Relaxed crystal structures

NaCrF4 (Fdd2), relaxed in r2SCAN+U:
{"group": "Fdd2", "cell": {"a": 9.702, "b": 9.189, "c": 6.52}, "sites": [["Cr", "8a", 0, 0, 0], ["Na", "8a", 0, 0, 0.4874], ["F", "16b", 0.1538, 0.1423, 0.0199], ["F", "16b", 0.0833, -0.106, 0.2027]]}

LiCrF4 (C2), relaxed in r2SCAN+U:
{"group": "C2", "cell": {"a": 9.726, "b": 4.986, "c": 5.525, "beta": 109.71}, "sites": [["Cr", "4c", 0.8754, 0, 0.6786], ["Li", "4c", 0.142, 0.5345, 1.0165], ["F", "2a", 0, 0.177, 0], ["F", "2b", 0, 0.1381, 0.5], ["F", "4c", 0.7587, 0.3341, 0.6271], ["F", "4c", 0.9817, 0.6857, 0.7567], ["F", "4c", 0.7605, 0.864, 0.8635]]}

NaCrF4 (C2), relaxed in r2SCAN+U:
{"group": "C2", "cell": {"a": 10.48, "b": 5.274, "c": 5.772, "beta": 112.43}, "sites": [["Cr", "4c", 0.8762, 0, 0.6684], ["Na", "4c", 0.1412, 0.5121, 0.0163], ["F", "2a", 0, 0.1595, 0], ["F", "2b", 0, 0.1158, 0.5], ["F", "4c", 0.7629, 0.3232, 0.613], ["F", "4c", 0.9722, 0.7023, 0.7409], ["F", "4c", 0.7734, 0.8855, 0.8457]]}

K2Cr3F9 (P1), relaxed in r2SCAN+U:
{"group": "P1", "cell": {"a": 5.676, "b": 5.742, "c": 7.021, "alpha": 89.44, "beta": 88.81, "gamma": 60.87}, "sites": [["Cr", "1a", 0, 0, 0], ["Cr", "1a", 0.678, 0.6522, 0.3249], ["Cr", "1a", 0.347, 0.3213, 0.6686], ["K", "1a", 0.0149, 0.9859, 0.4872], ["K", "1a", 0.6722, 0.6607, 0.8363], ["F", "1a", 0.3151, 0.8414, 0.1558], ["F", "1a", 0.8335, 0.3291, 0.1572], ["F", "1a", 0.8337, 0.8356, 0.1568], ["F", "1a", 0.1567, 0.6933, 0.8323], ["F", "1a", 0.6807, 0.158, 0.8273], ["F", "1a", 0.164, 0.1576, 0.8308], ["F", "1a", 0.0267, 0.4787, 0.5137], ["F", "1a", 0.5325, 0.9519, 0.5037], ["F", "1a", 0.5274, 0.4821, 0.5074]]}

K2Cr3F9 (Amm2), relaxed in r2SCAN+U:
{"group": "Amm2", "cell": {"a": 3.942, "b": 17.194, "c": 5.963}, "sites": [["Cr", "2a", 0, 0, 0], ["Cr", "4d", 0, 0.1578, 0.519], ["K", "4e", 0.5, 0.1701, 0.0222], ["F", "2b", 0.5, 0, -0.0048], ["F", "4e", 0.5, 0.1645, 0.5287], ["F", "4d", 0, 0.0804, 0.219], ["F", "4d", 0, 0.0843, 0.7786], ["F", "4d", 0, 0.2572, 0.7947]]}

BaCrF4 (Fddd), relaxed in r2SCAN+U:
{"group": "Fddd", "origin": 1, "cell": {"a": 7.478, "b": 9.297, "c": 11.631}, "sites": [["Cr", "8a", 0, 0, 0], ["Ba", "8b", 0, 0, 0.5], ["F", "32h", 0.1924, -0.025, 0.1153]]}

AgCrF4 (Fdd2), relaxed in r2SCAN+U:
{"group": "Fdd2", "cell": {"a": 10.582, "b": 8.246, "c": 7.049}, "sites": [["Cr", "8a", 0, 0, 0], ["Ag", "8a", 0, 0, 0.4965], ["F", "16b", 0.153, 0.1399, 0.0367], ["F", "16b", 0.0661, -0.1323, 0.1843]]}
